Relaxed structures from a DFT study of SH on Se's site in free-standing monolayer 2H-MoSe2

They can include metastable forms and reference structures, such as a clean host or a free molecule. Learned potentials proposed many of the starting structures, and made any amorphous part.

A slab (HMo36SSe71, charge +2, net moment 1 μB), relaxed in r2SCAN+rVV10:
109
Lattice="19.822 0 0 -9.911 17.1663 0 0 0 19" pbc="T T F"
Se -0.03 1.925 7.795
Se 3.341 1.928 7.844
Se -8.258 16.17 7.845
Se 6.617 1.908 7.878
Se 9.912 1.91 7.881
Se 13.214 1.909 7.876
Se 16.507 1.907 7.859
Se -1.657 4.778 7.859
Se 1.653 4.763 7.86
Se 4.962 4.776 7.876
Se 8.265 4.771 7.884
Se 11.562 4.766 7.881
Se 14.86 4.772 7.876
Se -3.306 7.629 7.876
Se -0.002 7.63 7.876
Se 3.307 7.625 7.882
Se 6.61 7.629 7.882
Se 9.909 7.63 7.884
Se 13.216 7.63 7.881
Se -4.957 10.488 7.881
Se -1.65 10.491 7.882
Se 1.653 10.487 7.881
Se 4.955 10.49 7.885
Se 8.261 10.488 7.882
Se 11.563 10.484 7.884
Se -6.603 13.342 7.878
Se -3.306 13.35 7.883
Se 6.612 13.35 7.882
Se 9.907 13.342 7.876
Se -0.002 13.353 7.882
Se 3.307 13.352 7.881
Se -4.957 16.213 7.868
Se -1.652 16.215 7.883
Se 1.651 16.21 7.882
Se 4.954 16.214 7.875
Se 8.265 16.214 7.858
Mo -0.001 0.026 9.508
Mo 3.302 0.001 9.524
Mo 6.596 0.001 9.538
Mo 9.913 0.005 9.541
Mo 13.216 0.005 9.537
Mo 16.532 0.004 9.523
H 1.66 0.949 9.48
Mo 1.629 2.849 9.509
Mo -1.648 2.858 9.505
Mo 4.967 2.87 9.535
Mo 8.26 2.862 9.542
Mo 11.565 2.858 9.541
Mo 14.87 2.862 9.532
Mo -3.302 5.718 9.532
Mo 0.003 5.708 9.524
Mo 3.296 5.707 9.535
Mo 6.608 5.722 9.542
Mo 9.916 5.724 9.544
Mo 13.212 5.723 9.54
Mo -4.952 8.582 9.541
Mo -1.656 8.579 9.538
Mo 1.652 8.576 9.539
Mo 4.96 8.58 9.543
Mo 8.257 8.584 9.545
Mo 11.564 8.577 9.544
Mo -6.608 11.442 9.542
Mo -3.307 11.439 9.542
Mo 0.004 11.445 9.541
Mo 3.301 11.445 9.542
Mo 6.613 11.441 9.543
Mo 9.911 11.443 9.542
Mo -4.962 14.314 9.538
Mo -1.656 14.307 9.541
Mo 1.653 14.301 9.541
Mo 4.961 14.309 9.538
Mo 8.268 14.319 9.534
Mo 11.561 14.291 9.534
S -0.037 1.929 11.023
Se 3.312 1.926 11.201
Se 6.609 1.907 11.2
Se 9.913 1.909 11.203
Se 13.223 1.909 11.198
Se 16.534 1.91 11.182
Se 1.64 4.739 11.188
Se -1.647 4.752 11.183
Se 4.954 4.771 11.2
Se 8.263 4.77 11.202
Se 11.566 4.765 11.203
Se 14.869 4.767 11.195
Se -3.302 7.62 11.199
Se -0.002 7.616 11.191
Se 3.302 7.619 11.196
Se 6.608 7.627 11.205
Se 9.91 7.63 11.205
Se 13.219 7.628 11.203
Se -4.956 10.488 11.203
Se -1.65 10.488 11.199
Se 1.652 10.484 11.201
Se 4.955 10.491 11.201
Se 8.261 10.491 11.205
Se 11.563 10.486 11.202
Se -6.607 13.35 11.2
Se -3.309 13.352 11.198
Se -0.002 13.353 11.201
Se 3.31 13.355 11.2
Se 6.616 13.358 11.195
Se 9.907 13.351 11.199
Se -8.272 16.195 11.2
Se -4.969 16.22 11.199
Se -1.655 16.217 11.198
Se 1.655 16.212 11.198
Se 4.966 16.222 11.19
Se 8.278 16.237 11.188

A slab (HMo36SSe71, charge +1), relaxed in r2SCAN+rVV10:
109
Lattice="19.822 0 0 -9.911 17.1663 0 0 0 19" pbc="T T F"
Se -0.029 1.924 7.796
Se 3.34 1.927 7.846
Se -8.258 16.171 7.846
Se 6.619 1.911 7.88
Se 9.914 1.909 7.883
Se 13.212 1.909 7.878
Se 16.506 1.909 7.862
Se -1.66 4.778 7.862
Se 1.654 4.766 7.864
Se 4.965 4.776 7.879
Se 8.264 4.771 7.885
Se 11.563 4.77 7.883
Se 14.862 4.771 7.876
Se -3.306 7.631 7.879
Se 0 7.63 7.877
Se 3.305 7.625 7.883
Se 6.611 7.631 7.885
Se 9.912 7.629 7.886
Se 13.213 7.629 7.883
Se -4.955 10.487 7.883
Se -1.653 10.49 7.884
Se 1.653 10.489 7.884
Se 4.958 10.489 7.886
Se 8.26 10.486 7.885
Se 11.563 10.485 7.885
Se -6.604 13.34 7.88
Se 9.909 13.339 7.878
Se -3.305 13.351 7.884
Se 0 13.351 7.884
Se 3.305 13.351 7.884
Se 6.612 13.352 7.883
Se -4.954 16.212 7.872
Se -1.653 16.214 7.884
Se 1.652 16.213 7.883
Se 4.955 16.212 7.876
Se 8.262 16.212 7.863
Mo 0 0.026 9.509
Mo 3.303 0.001 9.525
Mo 6.6 0.004 9.538
Mo 9.911 0.003 9.541
Mo 13.219 0.003 9.537
Mo 16.529 0.007 9.524
H 1.66 0.948 9.48
Mo 1.629 2.848 9.509
Mo -1.645 2.857 9.506
Mo 4.964 2.868 9.535
Mo 8.263 2.863 9.542
Mo 11.565 2.862 9.541
Mo 14.869 2.863 9.532
Mo -0.001 5.71 9.525
Mo 3.301 5.708 9.536
Mo 6.61 5.724 9.543
Mo 9.913 5.722 9.544
Mo 13.216 5.721 9.54
Mo 16.518 5.719 9.533
Mo -4.956 8.58 9.541
Mo -1.653 8.578 9.538
Mo 1.652 8.577 9.539
Mo 4.957 8.578 9.543
Mo 8.261 8.582 9.545
Mo 11.564 8.581 9.544
Mo -6.607 11.44 9.542
Mo -3.307 11.443 9.542
Mo 0 11.442 9.541
Mo 3.306 11.443 9.542
Mo 6.612 11.445 9.543
Mo 9.911 11.441 9.542
Mo -4.963 14.31 9.538
Mo -1.654 14.307 9.541
Mo 1.653 14.306 9.541
Mo 4.961 14.309 9.538
Mo 8.27 14.315 9.535
Mo 11.561 14.294 9.535
S -0.036 1.928 11.023
Se 3.311 1.926 11.2
Se 6.61 1.91 11.198
Se 9.915 1.908 11.201
Se 13.221 1.909 11.196
Se 16.533 1.912 11.181
Se 1.64 4.742 11.185
Se -1.649 4.752 11.181
Se 4.957 4.771 11.198
Se 8.262 4.769 11.202
Se 11.566 4.768 11.201
Se 14.87 4.766 11.194
Se -3.302 7.623 11.196
Se 0 7.616 11.191
Se 3.301 7.618 11.196
Se 6.609 7.629 11.203
Se 9.913 7.628 11.204
Se 13.216 7.626 11.201
Se -4.955 10.486 11.201
Se -1.652 10.486 11.197
Se 1.652 10.486 11.198
Se 4.957 10.489 11.2
Se 8.26 10.489 11.203
Se 11.563 10.488 11.202
Se -6.608 13.348 11.198
Se 9.909 13.349 11.198
Se -3.308 13.353 11.197
Se 0 13.352 11.198
Se 3.308 13.354 11.198
Se 6.615 13.36 11.195
Se -8.271 16.196 11.2
Se -4.966 16.218 11.196
Se -1.655 16.215 11.197
Se 1.656 16.215 11.197
Se 4.967 16.22 11.19
Se 8.276 16.236 11.184

A slab (HMo36SSe71, charge +1), relaxed in r2SCAN+rVV10:
109
Lattice="19.822 0 0 -9.911 17.1663 0 0 0 19" pbc="T T F"
Se 0.001 1.907 7.318
Se 3.321 1.909 7.313
Se 6.613 1.91 7.329
Se 9.911 1.909 7.33
Se 13.209 1.91 7.327
Se 16.502 1.909 7.312
Se -1.662 4.781 7.312
Se 1.663 4.781 7.313
Se 4.961 4.771 7.332
Se 8.261 4.77 7.33
Se 11.561 4.771 7.329
Se 14.861 4.771 7.331
Se -3.309 7.632 7.328
Se 0.001 7.632 7.327
Se 3.31 7.632 7.328
Se 6.611 7.629 7.33
Se 9.911 7.629 7.331
Se 13.212 7.63 7.329
Se -4.957 10.489 7.33
Se -1.653 10.49 7.328
Se 1.654 10.49 7.328
Se 4.958 10.489 7.33
Se 8.261 10.487 7.33
Se 11.562 10.487 7.33
Se -6.607 13.345 7.329
Se 3.305 13.35 7.327
Se 6.608 13.345 7.328
Se 9.912 13.345 7.332
Se -3.304 13.35 7.328
Se 0 13.351 7.328
Se -8.252 16.196 7.314
Se -4.952 16.21 7.328
Se -1.651 16.213 7.328
Se 1.651 16.213 7.327
Se 4.953 16.21 7.326
Se 8.254 16.196 7.312
Mo 3.297 0.004 8.977
Mo 6.608 0.003 8.986
Mo 9.912 0.001 8.987
Mo 13.215 0.003 8.985
Mo 16.526 0.004 8.975
Mo 1.685 2.88 8.968
Mo 4.959 2.859 8.988
Mo 8.261 2.864 8.989
Mo 11.562 2.864 8.988
Mo 14.864 2.859 8.986
Mo 18.137 2.88 8.967
Mo -3.303 5.725 8.986
Mo 0 5.713 8.976
Mo 3.304 5.724 8.987
Mo 6.611 5.723 8.99
Mo 9.911 5.722 8.989
Mo 13.212 5.723 8.989
Mo -1.654 8.581 8.985
Mo 1.655 8.581 8.985
Mo 4.959 8.582 8.988
Mo 8.261 8.582 8.99
Mo 11.562 8.582 8.989
Mo 14.864 8.582 8.988
Mo -3.304 11.443 8.987
Mo 0.001 11.442 8.985
Mo 3.305 11.443 8.986
Mo 6.61 11.441 8.988
Mo 9.911 11.44 8.99
Mo 13.213 11.441 8.989
Mo -8.256 14.304 8.988
Mo -4.958 14.303 8.986
Mo -1.653 14.306 8.986
Mo 1.654 14.306 8.985
Mo 4.959 14.303 8.985
Mo 8.257 14.304 8.987
Mo 9.911 17.128 8.968
S -0.001 1.907 10.331
Se 3.308 1.906 10.641
Se 6.612 1.907 10.646
Se 9.912 1.907 10.646
Se 13.211 1.907 10.645
Se 16.515 1.906 10.64
Se -1.653 4.771 10.64
Se 1.653 4.771 10.64
Se 4.96 4.77 10.645
Se 8.261 4.769 10.649
Se 11.562 4.769 10.648
Se 14.863 4.77 10.644
Se -3.306 7.632 10.645
Se 0 7.624 10.637
Se 3.307 7.632 10.646
Se 6.61 7.63 10.648
Se 9.912 7.629 10.648
Se 13.213 7.63 10.648
Se -4.955 10.489 10.646
Se -1.651 10.489 10.644
Se 1.653 10.489 10.644
Se 4.957 10.49 10.646
Se 8.26 10.488 10.648
Se 11.563 10.488 10.648
Se -6.605 13.347 10.646
Se 6.606 13.347 10.645
Se 9.911 13.347 10.645
Se -3.304 13.351 10.644
Se 0.001 13.351 10.642
Se 3.305 13.351 10.643
Se -8.256 16.21 10.641
Se -4.959 16.214 10.638
Se -1.652 16.213 10.644
Se 1.654 16.213 10.643
Se 4.96 16.215 10.637
Se 8.257 16.21 10.64
H -0.002 1.908 11.688

A slab (HMo36SSe71, net moment 1 μB), relaxed in r2SCAN+rVV10:
109
Lattice="19.822 0 0 -9.911 17.1663 0 0 0 19" pbc="T T F"
Se -0.072 1.949 7.774
Se 1.642 4.767 7.847
Se -4.891 16.176 7.82
Se 8.256 16.221 7.846
Se 3.306 1.899 7.856
Se 6.609 1.896 7.873
Se 9.907 1.906 7.874
Se 13.2 1.911 7.869
Se 16.484 1.915 7.851
Se -1.676 4.795 7.851
Se 4.948 4.758 7.872
Se 8.251 4.766 7.877
Se 11.55 4.773 7.875
Se 14.848 4.779 7.866
Se -3.314 7.64 7.869
Se -0.002 7.631 7.866
Se 3.302 7.622 7.874
Se 6.604 7.627 7.876
Se 9.904 7.633 7.877
Se 13.204 7.638 7.875
Se -4.956 10.494 7.874
Se -1.645 10.486 7.872
Se 1.658 10.486 7.874
Se 4.96 10.488 7.876
Se 8.259 10.494 7.876
Se 11.561 10.499 7.877
Se -3.285 13.337 7.874
Se 0.013 13.344 7.873
Se 3.311 13.348 7.873
Se -6.597 13.355 7.873
Se 6.613 13.356 7.874
Se 9.916 13.363 7.871
Se -8.25 16.214 7.856
Se -1.63 16.203 7.874
Se 1.659 16.208 7.872
Se 4.953 16.213 7.866
Mo 13.217 0.003 9.527
Mo 16.52 0.01 9.513
Mo -0.043 0.076 9.497
H 1.582 0.993 9.474
Mo 1.564 2.86 9.497
Mo 4.955 2.85 9.524
Mo 8.254 2.855 9.531
Mo 11.555 2.864 9.531
Mo 14.852 2.869 9.521
Mo 18.146 2.875 9.493
Mo -0.008 5.715 9.513
Mo 3.286 5.705 9.524
Mo 6.597 5.719 9.532
Mo 9.901 5.725 9.533
Mo 13.204 5.728 9.53
Mo 16.503 5.731 9.521
Mo -1.653 8.579 9.527
Mo 1.651 8.576 9.528
Mo 4.954 8.578 9.532
Mo 8.254 8.586 9.534
Mo 11.555 8.59 9.533
Mo 14.86 8.588 9.531
Mo -3.295 11.435 9.531
Mo 0.008 11.438 9.531
Mo 3.309 11.441 9.532
Mo 6.611 11.448 9.532
Mo -6.604 11.451 9.531
Mo 9.909 11.455 9.531
Mo -8.251 14.311 9.523
Mo -4.932 14.304 9.527
Mo -1.635 14.295 9.531
Mo 1.661 14.302 9.531
Mo 4.961 14.309 9.528
Mo 8.265 14.329 9.524
Mo -6.476 17.091 9.515
Mo -3.291 17.146 9.527
Mo 0.013 17.163 9.531
S -0.08 1.954 11.023
Se 3.278 1.898 11.167
Se 6.6 1.896 11.183
Se 9.908 1.905 11.189
Se 13.21 1.911 11.184
Se 16.512 1.919 11.169
Se 1.628 4.742 11.179
Se -1.665 4.768 11.169
Se 4.94 4.753 11.182
Se 8.249 4.765 11.188
Se 11.554 4.772 11.189
Se 14.857 4.774 11.183
Se -3.309 7.632 11.184
Se -0.003 7.616 11.18
Se 3.297 7.614 11.184
Se 6.602 7.625 11.19
Se 9.904 7.633 11.191
Se 13.207 7.635 11.189
Se -4.955 10.494 11.189
Se -1.645 10.482 11.188
Se 1.657 10.482 11.188
Se 4.959 10.488 11.189
Se 8.26 10.497 11.19
Se 11.561 10.501 11.188
Se -3.288 13.34 11.186
Se 0.013 13.344 11.19
Se -6.601 13.363 11.183
Se 3.313 13.351 11.188
Se 6.617 13.365 11.183
Se 9.917 13.372 11.182
Se -8.264 16.239 11.166
Se -4.903 16.182 11.226
Se -1.634 16.205 11.187
Se 1.663 16.21 11.188
Se 4.966 16.221 11.179
Se 8.27 16.246 11.178

A slab (HMo36SSe71, net moment 1 μB), relaxed in r2SCAN+rVV10:
109
Lattice="19.822 0 0 -9.911 17.1663 0 0 0 19" pbc="T T F"
Se 3.364 1.894 7.325
Se 16.46 1.896 7.327
Se 6.63 1.903 7.369
Se 9.912 1.903 7.371
Se 13.193 1.904 7.369
Se 0.001 1.956 7.39
Se -1.663 4.79 7.362
Se 1.659 4.788 7.364
Se 4.968 4.765 7.377
Se 8.263 4.77 7.375
Se 11.558 4.77 7.375
Se 14.853 4.766 7.377
Se -3.31 7.632 7.376
Se 0 7.643 7.367
Se 3.309 7.63 7.376
Se 6.61 7.631 7.376
Se 9.91 7.633 7.377
Se 13.211 7.631 7.376
Se -4.958 10.492 7.376
Se -1.653 10.493 7.373
Se 1.654 10.492 7.374
Se 4.958 10.492 7.376
Se 8.261 10.493 7.376
Se 11.561 10.493 7.376
Se -3.301 13.348 7.371
Se 0.001 13.349 7.373
Se 3.303 13.349 7.372
Se -6.607 13.351 7.372
Se 6.608 13.352 7.373
Se 9.911 13.356 7.378
Se -8.252 16.212 7.354
Se -4.944 16.206 7.371
Se -1.646 16.207 7.37
Se 1.648 16.207 7.371
Se 4.946 16.207 7.372
Se 8.253 16.213 7.355
Mo 3.31 0.008 9.016
Mo 13.205 -0.001 9.028
Mo 16.514 0.01 9.017
Mo 4.978 2.842 9.028
Mo 14.845 2.843 9.028
Mo 1.793 2.865 9.008
Mo 8.269 2.858 9.031
Mo 11.554 2.859 9.032
Mo 18.033 2.872 9.008
Mo -0.004 5.743 9.02
Mo 3.313 5.722 9.03
Mo 6.614 5.723 9.032
Mo 9.91 5.724 9.033
Mo 13.207 5.723 9.033
Mo 16.507 5.723 9.03
Mo -1.65 8.587 9.03
Mo 1.65 8.586 9.03
Mo 4.96 8.585 9.033
Mo 8.259 8.587 9.034
Mo 11.562 8.587 9.034
Mo 14.861 8.586 9.033
Mo -6.611 11.448 9.032
Mo -3.304 11.446 9.031
Mo 0 11.445 9.031
Mo 3.305 11.446 9.032
Mo 6.611 11.448 9.033
Mo 9.911 11.448 9.033
Mo -8.254 14.317 9.029
Mo -4.952 14.3 9.028
Mo -1.652 14.303 9.029
Mo 1.653 14.303 9.03
Mo 4.953 14.301 9.029
Mo 8.255 14.317 9.029
Mo 9.912 17.14 9.003
Mo -3.292 17.164 9.027
Mo 0.001 17.162 9.03
S 0 1.966 10.319
Se 3.349 1.889 10.708
Se 6.627 1.901 10.689
Se 9.911 1.902 10.691
Se 13.196 1.902 10.69
Se 16.476 1.892 10.707
Se -1.656 4.776 10.677
Se 1.654 4.773 10.675
Se 4.965 4.761 10.683
Se 8.262 4.768 10.69
Se 11.559 4.768 10.69
Se 14.855 4.762 10.684
Se -3.307 7.631 10.686
Se 0 7.634 10.687
Se 3.306 7.629 10.686
Se 6.609 7.63 10.69
Se 9.911 7.632 10.691
Se 13.212 7.631 10.69
Se -4.957 10.493 10.688
Se -1.653 10.492 10.688
Se 1.653 10.491 10.688
Se 4.957 10.492 10.689
Se 8.26 10.495 10.691
Se 11.562 10.495 10.691
Se 0 13.35 10.687
Se -6.607 13.356 10.687
Se -3.303 13.351 10.688
Se 3.304 13.351 10.689
Se 6.608 13.357 10.688
Se 9.912 13.361 10.684
Se -8.259 16.231 10.678
Se -4.952 16.211 10.677
Se -1.649 16.208 10.688
Se 1.65 16.208 10.688
Se 4.954 16.212 10.677
Se 8.261 16.231 10.678
H 0 1.922 11.675

A slab (HMo36SSe71, net moment 1 μB), relaxed in r2SCAN+rVV10:
109
Lattice="19.822 0 0 -9.911 17.1663 0 0 0 19" pbc="T T F"
Se -0.002 1.909 7.35
Se 13.199 1.908 7.345
Se 16.49 1.901 7.318
Se -1.66 4.797 7.318
Se 11.552 4.774 7.35
Se 14.856 4.775 7.341
Se -3.311 7.644 7.345
Se 13.205 7.638 7.35
Se 3.296 1.915 7.363
Se 6.601 1.912 7.357
Se 9.902 1.91 7.353
Se 1.648 4.762 7.369
Se 4.947 4.774 7.364
Se 8.25 4.774 7.358
Se -0.001 7.635 7.358
Se 3.298 7.628 7.369
Se 6.599 7.634 7.365
Se 9.901 7.636 7.358
Se -4.962 10.498 7.353
Se -1.655 10.496 7.356
Se 1.65 10.493 7.363
Se 4.951 10.494 7.368
Se 8.252 10.496 7.365
Se 11.554 10.497 7.358
Se -6.614 13.356 7.357
Se -3.308 13.356 7.355
Se -0.003 13.354 7.359
Se 3.301 13.354 7.363
Se 6.607 13.359 7.369
Se 9.903 13.358 7.364
Se -8.268 16.217 7.363
Se -4.959 16.215 7.354
Se -1.657 16.216 7.355
Se 1.646 16.214 7.356
Se 4.952 16.212 7.358
Se 8.264 16.22 7.369
Mo 18.135 2.882 8.933
Mo 0.009 0.014 9.031
Mo 3.303 0.001 9.013
Mo 6.602 0.003 9.013
Mo 9.906 0.004 9.012
Mo 13.209 0.006 9.01
Mo 16.516 0.008 9.012
Mo 1.644 2.848 9.031
Mo 4.954 2.866 9.018
Mo 8.254 2.865 9.013
Mo 11.556 2.865 9.007
Mo 14.855 2.863 8.993
Mo -3.31 5.733 8.993
Mo -0.007 5.722 9.011
Mo 3.296 5.718 9.027
Mo 6.601 5.726 9.021
Mo 9.905 5.726 9.012
Mo 13.207 5.728 9.002
Mo -1.659 8.587 9.01
Mo 1.645 8.587 9.021
Mo 4.95 8.585 9.024
Mo 8.253 8.588 9.02
Mo 11.557 8.588 9.012
Mo 14.86 8.589 9.007
Mo -3.309 11.448 9.012
Mo -0.005 11.448 9.017
Mo 3.298 11.448 9.023
Mo 6.603 11.45 9.024
Mo 9.905 11.449 9.02
Mo 13.21 11.448 9.013
Mo -4.96 14.309 9.013
Mo -1.657 14.309 9.013
Mo 1.647 14.309 9.017
Mo 4.95 14.311 9.021
Mo 8.26 14.316 9.027
Mo 11.559 14.306 9.018
S 0.09 1.856 10.617
Se 16.526 1.926 10.645
Se -1.663 4.754 10.645
Se 14.863 4.771 10.649
Se 3.308 1.906 10.675
Se 6.608 1.909 10.672
Se 9.909 1.912 10.668
Se 13.213 1.916 10.662
Se 1.632 4.767 10.679
Se 4.953 4.77 10.681
Se 8.257 4.771 10.672
Se 11.561 4.773 10.665
Se -3.312 7.628 10.662
Se -0.013 7.628 10.67
Se 3.295 7.631 10.68
Se 6.603 7.632 10.679
Se 9.909 7.632 10.672
Se 13.211 7.63 10.665
Se -4.96 10.492 10.668
Se -1.659 10.492 10.67
Se 1.644 10.494 10.678
Se 4.95 10.495 10.681
Se 8.256 10.494 10.679
Se 11.56 10.493 10.672
Se -6.608 13.352 10.672
Se -3.308 13.354 10.67
Se -0.006 13.356 10.673
Se 3.297 13.358 10.678
Se 6.603 13.36 10.68
Se 9.91 13.354 10.681
Se -8.255 16.211 10.675
Se -4.957 16.214 10.672
Se -1.656 16.217 10.67
Se 1.648 16.22 10.67
Se 4.951 16.225 10.67
Se 8.252 16.232 10.679
H 0.875 1.401 11.682

A slab (HMo36SSe71, net moment 1 μB), relaxed in r2SCAN+rVV10:
109
Lattice="19.822 0 0 -9.911 17.1663 0 0 0 19" pbc="T T F"
Se -0.07 1.947 7.774
Se 1.645 4.765 7.846
Se -4.887 16.173 7.819
Se 8.258 16.22 7.846
Se 3.309 1.897 7.856
Se 6.612 1.894 7.873
Se 9.91 1.904 7.874
Se 13.202 1.909 7.87
Se 16.486 1.914 7.851
Se -1.674 4.793 7.851
Se 4.951 4.756 7.871
Se 8.253 4.764 7.877
Se 11.553 4.772 7.875
Se 14.85 4.778 7.867
Se -3.311 7.639 7.87
Se 0.001 7.63 7.866
Se 3.305 7.62 7.874
Se 6.607 7.626 7.876
Se 9.906 7.632 7.877
Se 13.207 7.636 7.875
Se -4.953 10.493 7.874
Se -1.642 10.485 7.873
Se 1.661 10.484 7.874
Se 4.962 10.486 7.877
Se 8.262 10.493 7.876
Se 11.563 10.497 7.877
Se -3.281 13.335 7.874
Se 0.016 13.342 7.873
Se 3.314 13.346 7.874
Se -6.594 13.354 7.873
Se 6.616 13.355 7.874
Se 9.919 13.361 7.871
Se -8.247 16.213 7.856
Se -1.626 16.201 7.874
Se 1.662 16.207 7.873
Se 4.955 16.211 7.866
Mo 13.22 0.001 9.528
Mo 16.522 0.009 9.513
Mo -0.041 0.075 9.497
H 1.583 0.993 9.473
Mo 4.957 2.848 9.523
Mo 1.566 2.859 9.497
Mo 8.257 2.853 9.532
Mo 11.557 2.863 9.531
Mo 14.854 2.868 9.522
Mo 18.148 2.874 9.493
Mo -0.006 5.714 9.513
Mo 3.288 5.702 9.524
Mo 6.599 5.717 9.532
Mo 9.904 5.724 9.534
Mo 13.206 5.727 9.53
Mo 16.506 5.729 9.522
Mo -1.65 8.578 9.528
Mo 1.654 8.574 9.528
Mo 4.956 8.576 9.533
Mo 8.257 8.584 9.535
Mo 11.558 8.588 9.534
Mo 14.862 8.587 9.531
Mo -6.601 11.45 9.532
Mo -3.292 11.433 9.532
Mo 0.011 11.436 9.532
Mo 3.312 11.439 9.533
Mo 6.614 11.447 9.533
Mo 9.911 11.453 9.532
Mo -8.247 14.309 9.523
Mo -4.928 14.303 9.527
Mo -1.632 14.294 9.531
Mo 1.664 14.3 9.532
Mo 4.964 14.308 9.528
Mo 8.268 14.328 9.524
Mo -6.471 17.088 9.514
Mo -3.287 17.144 9.527
Mo 0.016 17.162 9.532
S -0.078 1.952 11.023
Se 3.281 1.896 11.165
Se 6.603 1.894 11.182
Se 9.911 1.904 11.189
Se 13.213 1.91 11.185
Se 16.515 1.918 11.169
Se 1.631 4.74 11.178
Se -1.663 4.766 11.169
Se 4.943 4.75 11.182
Se 8.251 4.763 11.188
Se 11.556 4.771 11.189
Se 14.859 4.773 11.183
Se -3.307 7.63 11.185
Se 0 7.614 11.18
Se 3.3 7.612 11.184
Se 6.604 7.623 11.191
Se 9.907 7.632 11.192
Se 13.21 7.634 11.189
Se -4.953 10.493 11.189
Se -1.642 10.48 11.189
Se 1.66 10.48 11.188
Se 4.962 10.486 11.19
Se 8.263 10.496 11.191
Se 11.563 10.5 11.188
Se -3.285 13.338 11.187
Se 0.016 13.342 11.191
Se 3.317 13.349 11.188
Se -6.598 13.362 11.182
Se 6.621 13.363 11.184
Se 9.92 13.371 11.182
Se -8.261 16.238 11.165
Se -4.899 16.18 11.226
Se -1.631 16.203 11.187
Se 1.666 16.209 11.189
Se 4.968 16.22 11.18
Se 8.273 16.245 11.178

A slab (HMo36SSe71, charge +1), relaxed in HSE06:
109
Lattice="19.6876 0 0 -9.8438 17.05 0 0 0 19" pbc="T T F"
Se -0.028 1.911 7.805
Se 3.315 1.913 7.852
Se 6.573 1.898 7.886
Se 9.846 1.897 7.889
Se 13.121 1.896 7.885
Se 16.394 1.896 7.867
Se -1.648 4.746 7.868
Se 1.641 4.737 7.867
Se 4.93 4.744 7.884
Se 8.207 4.739 7.891
Se 11.483 4.738 7.89
Se 14.761 4.739 7.882
Se -3.285 7.58 7.885
Se 0 7.58 7.883
Se 3.282 7.575 7.889
Se 6.565 7.58 7.891
Se 9.844 7.577 7.892
Se 13.123 7.578 7.89
Se -4.922 10.416 7.889
Se -1.642 10.42 7.89
Se 1.641 10.419 7.89
Se 4.923 10.418 7.892
Se 8.203 10.416 7.89
Se 11.484 10.415 7.891
Se -6.561 13.251 7.886
Se -3.283 13.261 7.89
Se -0.001 13.261 7.89
Se 3.282 13.261 7.889
Se 6.565 13.261 7.889
Se 9.841 13.25 7.884
Se -8.203 16.064 7.852
Se -4.919 16.101 7.876
Se -1.641 16.104 7.89
Se 1.64 16.104 7.889
Se 4.92 16.102 7.882
Se 8.203 16.101 7.866
Mo -0.006 0.023 9.507
Mo 3.284 -0.002 9.522
Mo 6.554 0.003 9.537
Mo 9.843 0.003 9.54
Mo 13.128 0.003 9.536
Mo 16.416 0.005 9.522
H 1.648 0.943 9.477
Mo -1.634 2.838 9.504
Mo 1.618 2.835 9.507
Mo 4.929 2.849 9.533
Mo 8.206 2.843 9.541
Mo 11.486 2.843 9.54
Mo 14.768 2.843 9.531
Mo -3.281 5.681 9.531
Mo 0 5.672 9.523
Mo 3.276 5.67 9.534
Mo 6.564 5.685 9.541
Mo 9.845 5.684 9.543
Mo 13.126 5.683 9.539
Mo -4.922 8.523 9.54
Mo -1.642 8.52 9.537
Mo 1.64 8.52 9.537
Mo 4.923 8.521 9.542
Mo 8.204 8.524 9.544
Mo 11.484 8.524 9.543
Mo -6.562 11.364 9.541
Mo -3.285 11.366 9.54
Mo -0.001 11.366 9.54
Mo 3.282 11.366 9.541
Mo 6.566 11.368 9.541
Mo 9.842 11.365 9.541
Mo -4.929 14.214 9.536
Mo -1.643 14.21 9.54
Mo 1.641 14.209 9.54
Mo 4.926 14.212 9.537
Mo 8.212 14.219 9.533
Mo 11.482 14.198 9.533
S -0.033 1.914 11.013
Se 3.286 1.912 11.188
Se 6.563 1.897 11.189
Se 9.847 1.896 11.192
Se 13.131 1.896 11.187
Se 16.422 1.899 11.172
Se -1.638 4.72 11.172
Se 1.628 4.713 11.178
Se 4.921 4.739 11.189
Se 8.204 4.737 11.193
Se 11.487 4.736 11.192
Se 14.769 4.734 11.186
Se -3.28 7.571 11.188
Se -0.001 7.565 11.182
Se 3.277 7.568 11.187
Se 6.563 7.578 11.194
Se 9.845 7.577 11.195
Se 13.126 7.575 11.193
Se -4.922 10.416 11.192
Se -1.642 10.416 11.189
Se 1.64 10.416 11.19
Se 4.923 10.419 11.191
Se 8.203 10.419 11.194
Se 11.484 10.418 11.193
Se -6.565 13.259 11.189
Se -3.286 13.263 11.188
Se -0.001 13.262 11.19
Se 3.284 13.264 11.189
Se 6.569 13.27 11.186
Se 9.841 13.26 11.188
Se -8.216 16.09 11.188
Se -4.931 16.108 11.188
Se -1.645 16.106 11.188
Se 1.643 16.105 11.189
Se 4.932 16.11 11.182
Se 8.217 16.125 11.177
